Relaxed surfaces of VMnP (P-62m)

Miller indices refer to the conventional cell with roughly a = 6.0 Å, c = 3.4 Å. A slab's termination, or an adsorbate's site, needn't be the most stable one. Unless it was free, the lattice is the bulk crystal's, which may come from another functional.

A (11-21) slab (12 Mn, 12 P and 12 V atoms, net moment 6.1 μB), relaxed in RPBE with the first 18 atoms held:
36
Lattice="6.9753 0 0 -1.0426 6.897 0 0 0 22.4821" pbc="T T F"
P 5.936 4.194 9.543
P 3.26 6.496 9.543
V 4.632 2.063 9.755
V 1.347 4.888 9.755
Mn 2.312 0.632 10.113
Mn 0.279 2.38 10.113
V 5.656 6.575 10.263
P 2.446 2.844 10.676
Mn 3.937 4.577 10.663
P 5.933 1.495 11.806
P 0.591 6.09 11.806
V 6.262 3.959 12.019
V 2.978 6.784 12.019
Mn 3.942 2.528 12.376
Mn 1.91 4.276 12.376
V 1.354 1.574 12.526
P 4.077 4.74 12.939
Mn 5.568 6.473 12.926
P 4.333 2.306 7.242
P 1.633 4.629 7.242
V 3.087 0.087 7.665
V -0.376 3.066 7.665
Mn 5.642 0.46 7.813
Mn -0.388 5.648 7.813
V 4.04 4.696 8.059
P 0.854 0.993 8.197
Mn 2.326 2.703 8.372
P 3.283 1.044 14.244
V 5.668 1.7 14.16
P 0.541 3.403 14.244
V 0.834 5.859 14.16
V 2.932 3.409 14.535
Mn 5.471 4.345 14.69
Mn 3.479 6.059 14.69
Mn 1.156 1.344 15.044
P 5.646 6.564 15.364

A (11-21) slab (12 Mn, 12 P and 12 V atoms, net moment 2.6 μB), relaxed in RPBE with the first 18 atoms held:
36
Lattice="6.9753 0 0 -1.0426 6.897 0 0 0 22.4821" pbc="T T F"
P 5.646 6.564 5.868
Mn 1.156 1.344 6.189
Mn 5.471 4.345 6.542
Mn 3.479 6.059 6.542
V 2.932 3.409 6.697
P 3.283 1.044 6.988
P 0.541 3.403 6.988
V 5.668 1.7 7.072
V 0.834 5.859 7.072
P 4.077 4.74 8.293
Mn 5.568 6.473 8.306
V 1.354 1.574 8.706
Mn 3.942 2.528 8.856
Mn 1.91 4.276 8.856
V 6.262 3.959 9.214
V 2.978 6.784 9.214
P 5.933 1.495 9.426
P 0.591 6.09 9.426
P 2.374 2.76 10.556
Mn 3.88 4.511 10.587
V 5.685 6.609 11.007
Mn 2.17 0.561 11.292
Mn 0.23 2.23 11.292
V 4.591 2.032 11.464
V 1.323 4.843 11.464
P 5.912 4.18 11.579
P 3.25 6.47 11.579
Mn 2.383 2.771 12.836
V 4.105 4.772 13.118
Mn 5.728 0.582 13.156
Mn -0.281 5.751 13.156
P 0.941 1.093 13.305
V 3.219 0.133 13.558
V -0.349 3.203 13.558
P 4.386 2.34 13.982
P 1.658 4.687 13.982

A (11-21) slab with N added as an adsorbate (12 Mn, 1 N, 12 P and 12 V atoms, net moment 6.1 μB), relaxed in RPBE with the first 18 atoms held:
37
Lattice="6.9753 0 0 -1.0426 6.897 0 0 0 22.4821" pbc="T T F"
P 4.333 2.306 5.992
P 1.633 4.629 5.992
V 3.087 0.087 6.415
V -0.376 3.066 6.415
Mn 5.642 0.46 6.563
Mn -0.388 5.648 6.563
V 4.04 4.696 6.809
P 0.854 0.993 6.947
Mn 2.326 2.703 7.122
P 5.936 4.194 8.293
P 3.26 6.496 8.293
V 4.632 2.063 8.505
V 1.347 4.888 8.505
Mn 2.312 0.632 8.863
Mn 0.279 2.38 8.863
V 5.656 6.575 9.013
P 2.446 2.844 9.426
Mn 3.937 4.577 9.413
P 5.957 1.482 10.532
P 0.575 6.112 10.532
V 6.289 3.954 10.794
V 2.97 6.809 10.794
Mn 3.952 2.514 11.143
Mn 1.895 4.283 11.143
V 1.393 1.62 11.361
P 4.086 4.75 11.649
Mn 5.566 6.47 11.717
V 5.674 1.725 12.878
V 0.857 5.868 12.878
P 3.329 1.02 12.991
P 0.51 3.444 12.991
V 2.941 3.419 13.396
Mn 5.434 4.421 13.563
Mn 3.559 6.034 13.563
Mn 1.25 1.453 13.851
P 5.751 6.686 14.06
N 3.807 4.426 14.581

A (11-21) slab with N added as an adsorbate (12 Mn, 1 N, 12 P and 12 V atoms, net moment 6.6 μB), relaxed in RPBE with the first 18 atoms held:
37
Lattice="6.9753 0 0 -1.0426 6.897 0 0 0 22.4821" pbc="T T F"
P 4.333 2.306 5.992
P 1.633 4.629 5.992
V 3.087 0.087 6.415
V -0.376 3.066 6.415
Mn 5.642 0.46 6.563
Mn -0.388 5.648 6.563
V 4.04 4.696 6.809
P 0.854 0.993 6.947
Mn 2.326 2.703 7.122
P 5.936 4.194 8.293
P 3.26 6.496 8.293
V 4.632 2.063 8.505
V 1.347 4.888 8.505
Mn 2.312 0.632 8.863
Mn 0.279 2.38 8.863
V 5.656 6.575 9.013
P 2.446 2.844 9.426
Mn 3.937 4.577 9.413
P 5.951 1.473 10.524
P 0.588 6.104 10.585
V 6.26 3.959 10.761
V 2.962 6.823 10.801
Mn 1.888 4.27 11.108
Mn 3.959 2.555 11.157
V 1.409 1.588 11.338
P 4.057 4.796 11.66
Mn 5.586 6.489 11.743
V 5.709 1.692 12.878
P 0.494 3.366 12.861
P 3.327 1.156 12.986
V 1 5.822 13.088
V 2.821 3.603 13.399
Mn 5.51 4.379 13.406
Mn 3.564 6.198 13.51
Mn 1.214 1.442 13.863
P 5.749 6.607 14.133
N 2.268 5.112 14.305

A (11-21) slab with N added as an adsorbate (12 Mn, 1 N, 12 P and 12 V atoms, net moment 6.6 μB), relaxed in RPBE with the first 18 atoms held:
37
Lattice="6.9753 0 0 -1.0426 6.897 0 0 0 22.4821" pbc="T T F"
P 5.646 6.564 5.868
Mn 1.156 1.344 6.189
Mn 5.471 4.345 6.542
Mn 3.479 6.059 6.542
V 2.932 3.409 6.697
P 3.283 1.044 6.988
P 0.541 3.403 6.988
V 5.668 1.7 7.072
V 0.834 5.859 7.072
P 4.077 4.74 8.293
Mn 5.568 6.473 8.306
V 1.354 1.574 8.706
Mn 3.942 2.528 8.856
Mn 1.91 4.276 8.856
V 6.262 3.959 9.214
V 2.978 6.784 9.214
P 5.933 1.495 9.426
P 0.591 6.09 9.426
Mn 3.933 4.573 10.549
P 2.446 2.844 10.61
V 5.725 6.655 11.008
Mn 2.258 0.63 11.178
Mn 0.285 2.327 11.178
V 4.621 2.033 11.47
V 1.319 4.873 11.47
P 5.902 4.232 11.616
P 3.302 6.468 11.616
Mn 2.275 2.645 12.919
P 0.815 0.947 13.085
V 3.981 4.628 13.223
V 3.018 0.058 13.46
Mn 5.599 0.366 13.472
V -0.394 2.993 13.46
Mn -0.475 5.591 13.472
P 4.315 2.225 13.943
P 1.555 4.599 13.943
N 4.898 5.694 14.39

A (11-21) slab (12 Mn, 12 P and 12 V atoms, net moment 5.6 μB), relaxed in RPBE with the first 18 atoms held:
36
Lattice="6.9753 0 0 -1.0426 6.897 0 0 0 22.4821" pbc="T T F"
P 4.333 2.306 5.992
P 1.633 4.629 5.992
V 3.087 0.087 6.415
V -0.376 3.066 6.415
Mn 5.642 0.46 6.563
Mn -0.388 5.648 6.563
V 4.04 4.696 6.809
P 0.854 0.993 6.947
Mn 2.326 2.703 7.122
P 5.936 4.194 8.293
P 3.26 6.496 8.293
V 4.632 2.063 8.505
V 1.347 4.888 8.505
Mn 2.312 0.632 8.863
Mn 0.279 2.38 8.863
V 5.656 6.575 9.013
P 2.446 2.844 9.426
Mn 3.937 4.577 9.413
P 5.956 1.492 10.547
P 0.584 6.113 10.548
V 6.316 3.949 10.807
V 2.959 6.836 10.807
Mn 3.943 2.543 11.178
Mn 1.924 4.278 11.177
V 1.39 1.617 11.351
P 4.141 4.815 11.595
Mn 5.614 6.528 11.755
V 5.675 1.717 12.922
V 0.85 5.866 12.923
P 3.293 1.051 13.049
P 0.547 3.413 13.049
V 2.966 3.448 13.265
Mn 5.463 4.354 13.395
Mn 3.492 6.054 13.395
Mn 1.15 1.338 13.817
P 5.638 6.551 14.153

A (11-21) slab (15 Mn, 15 P and 15 V atoms, net moment 6.9 μB), relaxed in r2SCAN+rVV10 with the first 15 atoms held:
45
Lattice="6.9574 0 0 -1.1 6.8699 0 0 0 24.6828" pbc="T T F"
Mn 3.865 4.533 10.631
P 2.385 2.798 10.657
P 5.876 1.436 11.777
P 0.489 6.03 11.777
V 6.172 3.873 12.007
V 2.848 6.707 12.007
Mn 3.876 2.456 12.346
Mn 1.813 4.215 12.346
V 1.299 1.523 12.482
P 3.975 4.663 12.906
Mn 5.455 6.398 12.879
P 3.179 1.025 14.026
P 0.509 3.301 14.026
V 5.539 1.702 14.256
V 0.805 5.738 14.256
P 4.317 2.339 7.24
P 1.627 4.633 7.24
V 3.123 0.081 7.677
V -0.413 3.096 7.677
Mn 5.63 0.474 7.756
Mn -0.422 5.634 7.756
P 0.879 1.031 8.032
V 4.02 4.715 8.057
Mn 2.331 2.734 8.334
P 5.854 4.209 9.594
P 3.23 6.446 9.594
V 4.565 2.027 9.769
V 1.28 4.828 9.769
Mn 2.249 0.593 10.01
Mn 0.23 2.314 10.01
V 5.638 6.612 10.145
Mn 5.457 4.313 14.624
Mn 3.395 6.07 14.624
V 2.896 3.396 14.76
P 5.6 6.568 15.107
Mn 1.205 1.413 15.195
V 3.455 0.753 16.359
P 4.787 2.854 16.449
V 0.197 3.531 16.359
P 2.061 5.178 16.449
V 4.465 5.237 16.742
Mn 6.036 0.972 16.989
Mn 0.006 6.113 16.989
Mn 2.737 3.21 17.409
P 1.3 1.524 17.565

A (20-21) slab (30 Mn, 30 P and 30 V atoms, net moment 12.6 μB), relaxed in r2SCAN+rVV10 with the first 28 atoms held:
90
Lattice="9.033 0 0 4.1441 11.4975 0 0 0 24.9084" pbc="T T F"
P 2.449 2.35 10.74
P 4.521 8.099 10.74
V 9.888 4.296 10.784
V 11.96 10.044 10.784
Mn 7.507 5.445 11.419
Mn 9.579 11.194 11.419
V 2.837 0.292 12.075
P 2.464 5.609 12.112
V 4.909 6.041 12.075
P 4.536 11.357 12.112
Mn 0.915 2.081 12.44
Mn 2.987 7.83 12.44
V 7.328 1.196 12.491
Mn 5.918 3.521 12.479
P 8.196 3.542 12.464
V 9.4 6.945 12.491
Mn 7.99 9.27 12.479
P 10.268 9.29 12.464
P 4.898 1.467 12.81
P 6.97 7.216 12.81
V 3.305 3.413 12.853
V 5.377 9.161 12.853
Mn 9.956 4.562 13.489
Mn 12.029 10.311 13.489
V 7.359 5.158 14.145
V 9.431 10.907 14.145
P 4.914 4.726 14.182
P 6.986 10.475 14.182
Mn 0.578 1.522 7.27
P 4.617 1.663 7.918
P 6.641 7.367 7.916
P 5.372 10.951 7.967
Mn 5.183 3.923 8.062
P 3.313 5.382 8.096
Mn 7.235 9.591 8.139
V 6.992 2.061 8.187
Mn 10.104 5.385 8.228
V 9.004 7.879 8.203
Mn 12.146 11.07 8.254
V 2.423 3.01 8.479
P 8.991 3.385 8.496
V 4.484 8.709 8.489
P 11.095 8.995 8.503
V 9.596 11.031 8.823
V 7.536 5.308 8.856
Mn 2.939 0.604 9.115
Mn 5.052 6.351 9.22
V 0.447 1.099 9.932
V 2.5 6.905 9.941
P 7.032 0.734 10.114
P 9.115 6.494 10.106
Mn 7.51 2.985 10.338
P 5.749 4.436 10.342
Mn 3.469 4.458 10.321
Mn 5.525 10.202 10.291
V 4.852 2.075 10.44
Mn 9.581 8.739 10.359
P 7.811 10.208 10.356
V 6.945 7.827 10.452
V 0.763 0.308 14.54
P 1.67 2.666 14.539
Mn 5.461 6.98 14.531
P 3.676 8.388 14.54
Mn 3.42 1.199 14.607
Mn 8.385 2.659 14.592
V 2.851 6.027 14.554
Mn 10.419 8.401 14.567
P 7.29 0.583 14.837
V 5.779 2.551 14.918
P 9.37 6.341 14.853
V 7.798 8.275 14.939
Mn 5.417 9.409 15.608
Mn 3.466 3.602 15.755
V 9.863 4.377 16.08
V 11.868 10.106 16.068
P 7.451 3.945 16.398
P 9.395 9.588 16.385
V 7.263 10.863 16.449
V 5.284 5.181 16.459
Mn 5.777 0.322 16.641
Mn 7.939 6.159 16.741
V 10.375 7.372 16.728
P 6.175 7.541 16.714
V 8.154 1.601 16.769
Mn 1.628 1.814 16.753
Mn 3.831 7.569 16.777
P 3.933 1.595 16.913
P 2.827 5.441 17.032
P 4.828 11.159 17.003
Mn 5.744 2.847 17.573

A (10-11) slab (12 Mn, 12 P and 12 V atoms, net moment 3.6 μB), relaxed in r2SCAN+rVV10 with the first 14 atoms held:
36
Lattice="6.1108 0 0 -3.0629 6.2469 0 0 0 25.5505" pbc="T T F"
P 0.007 4.754 10.77
P 0 0.885 11.239
V 2.501 0.857 11.257
P 3.047 3.271 11.703
Mn 0.78 2.916 11.926
V 1.811 5.315 12.382
Mn 4.553 1.782 12.64
V -1.283 4.474 12.911
Mn 0.792 0.636 13.361
P 3.069 0.279 13.585
V 2.501 2.628 14.072
P 0 2.656 14.054
P 3.047 5.042 14.518
Mn 0.78 4.687 14.742
V 4.805 1.2 7.451
Mn 3.845 3.471 7.72
P 0.075 3.096 7.893
P 3.047 5.539 8.149
V -0.564 5.309 8.58
P 2.968 1.535 8.822
Mn 0.78 1.246 9.154
V 1.848 3.668 9.506
Mn 4.555 0.036 9.765
V -1.278 2.71 10.098
Mn -2.294 5.119 10.441
V 4.856 0.825 15.205
Mn -1.518 3.569 15.514
V -1.271 6.235 15.71
Mn 0.78 2.344 16.177
P 2.998 2.016 16.471
V 2.552 4.411 16.719
P 0.155 4.369 17.044
P -0.024 0.509 17.413
Mn 3.81 0.169 17.587
V -1.241 2.587 17.707
Mn -1.685 5.101 18.339

A (21-31) slab (18 Mn, 18 P and 18 V atoms, net moment 10.5 μB), relaxed in r2SCAN+rVV10 with the first 23 atoms held:
54
Lattice="6.9574 0 0 0.4902 9.0197 0 0 0 24.5649" pbc="T T F"
Mn 2.286 1.274 10.434
P 2.385 3.55 10.426
P 0.489 6.959 10.705
V 6.666 0.404 10.799
V 2.848 7.673 10.759
V 6.172 4.928 11.465
Mn 1.813 5.344 11.708
Mn 5.455 7.591 11.681
P 5.876 2.511 11.85
Mn 3.876 3.641 12.147
P 3.975 5.917 12.139
P 1.589 0.306 12.418
V 3.948 1.02 12.472
V 1.299 2.771 12.512
V 0.805 7.295 13.178
Mn 6.555 0.938 13.393
Mn 3.403 7.711 13.421
P 0.509 4.878 13.563
Mn 5.466 6.007 13.86
P 5.566 8.284 13.851
P 3.179 2.673 14.131
V 5.539 3.386 14.184
V 2.889 5.138 14.224
P 4.198 2.12 7.167
V 6.43 2.94 7.549
V 3.953 4.563 7.634
V 3.076 0.168 8.239
Mn 5.598 0.562 8.224
Mn 2.292 2.94 8.185
P 3.2 6.801 8.254
P 0.85 1.147 8.447
Mn 1.149 7.896 8.609
P 5.95 4.719 8.966
V 5.594 7.14 9.135
V 1.273 5.37 9.151
V 4.57 2.536 9.798
Mn 0.221 2.934 9.92
Mn 3.883 5.228 9.959
P 4.306 0.15 10.205
V 1.941 0.634 14.861
Mn 1.178 3.317 15.124
Mn 4.58 1.113 15.207
P 2.047 7.241 15.346
P 6.766 1.566 15.588
V 7.127 5.662 15.757
V 4.372 7.513 15.77
Mn 6.966 8.267 15.771
P 4.741 5.11 16.013
V 3.462 2.989 16.435
Mn 6.027 3.343 16.889
P 3.293 0.488 16.997
Mn 2.708 5.716 16.956
Mn 1.322 1.655 17.396
P 1.274 4.028 17.418
